Relaxed structures: Cmcm LaRh(010) on Fm-3m Au(100)

1 cell of LaRh(010) on 2 of Au(100), with [001] along [001]; the film is strained by +3.7% and +0.3% in the plane and −3.0% along its normal. The learned potential PET-MAD placed the film on the substrate, for up to three pairs of terminations. DFT then relaxed up to 6 Å on each side of the interface, with the rest of the substrate held and the rest of the film rigid, and the same atoms of each slab alone.

The interface (12 Au, 4 La and 4 Rh atoms), relaxed in r2SCAN+rVV10:
20
Lattice="2.9074 2.9074 0 -2.9074 2.9074 0 0 0 34.56" pbc="T T F"
Au -1.451 4.355 6.864
Au 1.456 4.355 6.864
Au 0.001 2.9 8.901
Au 0.001 5.807 8.901
Au -1.447 1.457 10.969
Au -1.447 4.364 10.969
Au -2.901 2.912 12.996
Au 0.007 2.912 13
Au 1.46 1.46 15.012
Au -1.447 1.46 15.053
Au 0.006 0.008 17.116
Au 0.006 2.915 17.128
Rh -1.448 1.462 19.375
La 1.459 1.462 19.444
Rh 0.002 2.92 21.741
La 0 0.015 22.355
La 0.002 2.92 24.797
Rh 0.006 0.016 25.317
Rh -1.433 4.36 27.258
La -1.444 1.458 27.839

The strained slab of Cmcm LaRh(010) alone (4 La and 4 Rh atoms), relaxed in r2SCAN+rVV10:
8
Lattice="2.9074 2.9074 0 -2.9074 2.9074 0 0 0 21.6" pbc="T T F"
La 1.445 1.505 6.435
Rh -1.319 1.339 7.047
Rh -0.006 2.936 8.963
La -2.884 2.914 9.544
La 0.006 2.929 11.979
Rh 0.009 0.026 12.499
Rh -1.43 4.37 14.441
La -1.44 1.468 15.022
